Relaxed structures: Fm-3m RbH(100) on P63mc InN(10-10)

6 cells of RbH(100) on 5 of InN(10-10), with [001] along [0001]; the film is strained by −1.0% and −4.0% in the plane and +0.5% along its normal. The learned potential PET-MAD placed the film on the substrate, for up to three pairs of terminations. DFT then relaxed up to 6 Å on each side of the interface, with the rest of the substrate held and the rest of the film rigid, and the same atoms of each slab alone.

The interface (42 H, 80 In, 80 N and 42 Rb atoms), relaxed in r2SCAN+rVV10:
244
Lattice="0 5.723 0 -17.7021 0 0 0 0 57.6" pbc="T T F"
N -15.933 3.538 7.155
N -12.393 3.538 7.155
N -8.852 3.538 7.155
N -5.312 3.538 7.155
N -1.771 3.538 7.155
In -15.934 5.551 7.444
In -12.393 5.551 7.444
In -8.853 5.551 7.444
In -5.313 5.551 7.444
In -1.772 5.551 7.444
In -14.162 2.881 8.086
In -10.621 2.881 8.086
In -7.081 2.881 8.086
In -3.541 2.881 8.086
In 0 2.881 8.086
N -14.163 0.724 8.17
N -10.623 0.724 8.17
N -7.083 0.724 8.17
N -3.542 0.724 8.17
N -0.002 0.724 8.17
N -14.162 3.559 10.203
N -10.622 3.559 10.203
N -7.081 3.559 10.203
N -3.541 3.559 10.203
N -0.001 3.559 10.203
In -14.163 5.714 10.271
In -10.622 5.714 10.271
In -7.082 5.714 10.271
In -3.542 5.714 10.271
In -0.001 5.714 10.271
N -15.933 0.715 11.231
N -12.393 0.715 11.231
N -8.852 0.715 11.231
N -5.312 0.715 11.231
N -1.772 0.715 11.231
In -15.932 2.888 11.22
In -12.392 2.888 11.22
In -8.851 2.888 11.22
In -5.311 2.888 11.22
In -1.771 2.888 11.22
In -15.932 0.011 13.276
In -12.392 0.011 13.276
In -8.851 0.011 13.276
In -5.311 0.011 13.276
In -1.77 0.011 13.276
N -15.932 3.566 13.276
N -12.392 3.566 13.276
N -8.851 3.566 13.276
N -5.311 3.566 13.276
N -1.77 3.566 13.276
N -14.162 0.705 14.298
N -10.621 0.705 14.298
N -7.081 0.705 14.298
N -3.54 0.705 14.298
N 0 0.705 14.298
In -14.162 2.872 14.298
In -10.621 2.872 14.298
In -7.081 2.872 14.298
In -3.54 2.872 14.298
In 0 2.872 14.298
In -14.162 0.011 16.342
In -10.621 0.011 16.342
In -7.081 0.011 16.342
In -3.54 0.011 16.342
In 0 0.011 16.342
N -14.162 3.566 16.342
N -10.621 3.566 16.342
N -7.081 3.566 16.342
N -3.54 3.566 16.342
N 0 3.566 16.342
N -15.932 0.705 17.364
N -12.392 0.705 17.364
N -8.851 0.705 17.364
N -5.311 0.705 17.364
N -1.77 0.705 17.364
In -15.932 2.872 17.364
In -12.392 2.872 17.364
In -8.851 2.872 17.364
In -5.311 2.872 17.364
In -1.77 2.872 17.364
In -15.932 0.011 19.408
In -12.392 0.011 19.408
In -8.851 0.011 19.408
In -5.311 0.011 19.408
In -1.77 0.011 19.408
N -15.932 3.566 19.408
N -12.392 3.566 19.408
N -8.851 3.566 19.408
N -5.311 3.566 19.408
N -1.77 3.566 19.408
N -14.162 0.705 20.43
N -10.621 0.705 20.43
N -7.081 0.705 20.43
N -3.54 0.705 20.43
N 0 0.705 20.43
In -14.162 2.872 20.43
In -10.621 2.872 20.43
In -7.081 2.872 20.43
In -3.54 2.872 20.43
In 0 2.872 20.43
In -14.162 0.011 22.474
In -10.621 0.011 22.474
In -7.081 0.011 22.474
In -3.54 0.011 22.474
In 0 0.011 22.474
N -14.162 3.566 22.474
N -10.621 3.566 22.474
N -7.081 3.566 22.474
N -3.54 3.566 22.474
N 0 3.566 22.474
N -15.932 0.705 23.496
N -12.392 0.705 23.496
N -8.851 0.705 23.496
N -5.311 0.705 23.496
N -1.77 0.705 23.496
In -15.932 2.872 23.496
In -12.392 2.872 23.496
In -8.851 2.872 23.496
In -5.311 2.872 23.496
In -1.77 2.872 23.496
In -15.931 0.029 25.546
In -8.839 0.025 25.548
In -5.322 0.023 25.546
In -1.774 0.012 25.549
N -15.933 3.583 25.536
N -12.398 3.566 25.534
N -8.82 3.579 25.535
N -5.338 3.577 25.537
N -1.764 3.565 25.538
In -12.389 0.013 25.551
In -17.688 2.871 26.53
In -14.175 2.869 26.525
In -10.592 2.856 26.487
In -3.568 2.854 26.495
N -14.164 0.705 26.574
N -10.62 0.696 26.552
N -7.079 0.721 26.564
N -3.542 0.694 26.554
N 0 0.707 26.571
In -7.08 2.885 26.614
N -3.542 3.546 28.547
N -10.622 3.555 28.532
In -17.669 0.028 28.646
N -17.697 3.57 28.621
N -14.162 3.568 28.609
In -10.562 5.714 28.635
In -3.599 5.707 28.632
In -14.2 0.023 28.654
In -7.081 0.085 28.655
N -7.078 3.609 28.678
In -12.369 2.626 29.239
In -1.787 2.628 29.253
N -12.368 0.602 29.649
In -15.925 2.818 29.601
In -8.867 2.83 29.61
In -5.3 2.817 29.617
N -1.798 0.599 29.658
N -15.937 0.691 29.73
N -8.852 0.706 29.678
N -5.307 0.691 29.688
H -9.347 3.562 31.238
H -4.844 3.498 31.277
H -15.882 3.602 31.297
Rb -0.757 4.848 31.924
Rb -13.203 4.823 31.955
Rb -7.077 4.968 31.959
Rb -3.854 1.075 32.185
Rb -10.157 1.135 32.261
Rb -15.843 1.302 32.633
H -13.029 2.001 32.712
H -1.017 2.028 32.671
H -7.3 1.885 32.836
H -12.89 4.613 35.346
H -3.982 1.527 35.394
H -1.005 4.625 35.362
H -9.971 1.513 35.492
H -15.827 1.579 35.531
Rb -12.827 1.728 35.501
Rb -6.968 1.685 35.492
Rb -1.104 1.741 35.472
Rb -9.81 4.377 35.466
Rb -4.05 4.397 35.512
Rb -15.798 4.433 35.635
H -6.918 4.563 35.568
Rb -15.803 1.617 38.483
H -12.853 1.617 38.483
Rb -9.903 1.617 38.483
H -6.952 1.617 38.483
Rb -4.002 1.617 38.483
H -1.052 1.617 38.483
H -15.803 4.479 38.483
Rb -12.853 4.479 38.483
H -9.903 4.479 38.483
Rb -6.952 4.479 38.483
H -4.002 4.479 38.483
Rb -1.052 4.479 38.483
H -15.803 1.617 41.479
Rb -12.853 1.617 41.479
H -9.903 1.617 41.479
Rb -6.952 1.617 41.479
H -4.002 1.617 41.479
Rb -1.052 1.617 41.479
Rb -15.803 4.479 41.479
H -12.853 4.479 41.479
Rb -9.903 4.479 41.479
H -6.952 4.479 41.479
Rb -4.002 4.479 41.479
H -1.052 4.479 41.479
Rb -15.803 1.617 44.475
H -12.853 1.617 44.475
Rb -9.903 1.617 44.475
H -6.952 1.617 44.475
Rb -4.002 1.617 44.475
H -1.052 1.617 44.475
H -15.803 4.479 44.475
Rb -12.853 4.479 44.475
H -9.903 4.479 44.475
Rb -6.952 4.479 44.475
H -4.002 4.479 44.475
Rb -1.052 4.479 44.475
H -15.805 1.62 47.482
Rb -12.843 1.625 47.468
H -9.904 1.62 47.482
Rb -6.942 1.625 47.468
H -4.003 1.62 47.482
Rb -1.041 1.625 47.468
Rb -15.793 4.487 47.468
H -12.854 4.481 47.482
Rb -9.892 4.487 47.468
H -6.954 4.481 47.482
Rb -3.992 4.487 47.468
H -1.053 4.481 47.482
H -12.86 1.611 50.384
H -6.96 1.611 50.384
H -1.059 1.611 50.384
H -15.811 4.472 50.384
H -9.91 4.472 50.384
H -4.009 4.472 50.384
Rb -15.805 1.615 50.466
Rb -9.905 1.615 50.466
Rb -4.004 1.615 50.466
Rb -12.855 4.476 50.466
Rb -6.954 4.476 50.466
Rb -1.054 4.476 50.466

The strained slab of Fm-3m RbH(100) alone (42 H and 42 Rb atoms), relaxed in r2SCAN+rVV10:
84
Lattice="0 5.723 0 -17.7021 0 0 0 0 32" pbc="T T F"
Rb -15.806 1.608 7.026
Rb -9.902 1.609 7.026
Rb -4.002 1.611 7.013
Rb -12.859 4.466 7.009
Rb -6.958 4.465 7.016
Rb -1.057 4.469 7.016
H -12.87 1.592 7.099
H -6.972 1.594 7.109
H -1.067 1.6 7.104
H -15.822 4.458 7.106
H -9.922 4.468 7.106
H -4.022 4.466 7.104
H -15.799 1.626 10.008
Rb -12.843 1.633 10.022
H -9.904 1.615 10.009
Rb -6.942 1.614 10.036
H -4.002 1.626 9.999
Rb -1.042 1.615 10.028
Rb -15.789 4.489 10.03
H -12.852 4.494 10.009
Rb -9.894 4.476 10.028
H -6.952 4.479 10.013
Rb -3.996 4.483 10.033
H -1.049 4.475 10.009
Rb -15.794 1.611 13.008
H -12.844 1.611 13.008
Rb -9.894 1.611 13.008
H -6.943 1.611 13.008
Rb -3.993 1.611 13.008
H -1.043 1.611 13.008
H -15.794 4.473 13.008
Rb -12.844 4.473 13.008
H -9.894 4.473 13.008
Rb -6.943 4.473 13.008
H -3.993 4.473 13.008
Rb -1.043 4.473 13.008
H -15.794 1.611 16.004
Rb -12.844 1.611 16.004
H -9.894 1.611 16.004
Rb -6.943 1.611 16.004
H -3.993 1.611 16.004
Rb -1.043 1.611 16.004
Rb -15.794 4.473 16.004
H -12.844 4.473 16.004
Rb -9.894 4.473 16.004
H -6.943 4.473 16.004
Rb -3.993 4.473 16.004
H -1.043 4.473 16.004
Rb -15.794 1.611 19
H -12.844 1.611 19
Rb -9.894 1.611 19
H -6.943 1.611 19
Rb -3.993 1.611 19
H -1.043 1.611 19
H -15.794 4.473 19
Rb -12.844 4.473 19
H -9.894 4.473 19
Rb -6.943 4.473 19
H -3.993 4.473 19
Rb -1.043 4.473 19
H -15.796 1.613 22.007
Rb -12.834 1.619 21.993
H -9.895 1.613 22.007
Rb -6.933 1.619 21.993
H -3.994 1.613 22.007
Rb -1.032 1.619 21.993
Rb -15.784 4.48 21.993
H -12.845 4.475 22.007
Rb -9.883 4.48 21.993
H -6.945 4.475 22.007
Rb -3.982 4.48 21.993
H -1.044 4.475 22.007
H -12.851 1.604 24.909
H -6.95 1.604 24.909
H -1.05 1.604 24.909
H -15.802 4.466 24.909
H -9.901 4.466 24.909
H -4 4.466 24.909
Rb -15.796 1.608 24.991
Rb -9.896 1.608 24.991
Rb -3.995 1.608 24.991
Rb -12.846 4.47 24.991
Rb -6.945 4.47 24.991
Rb -1.044 4.47 24.991
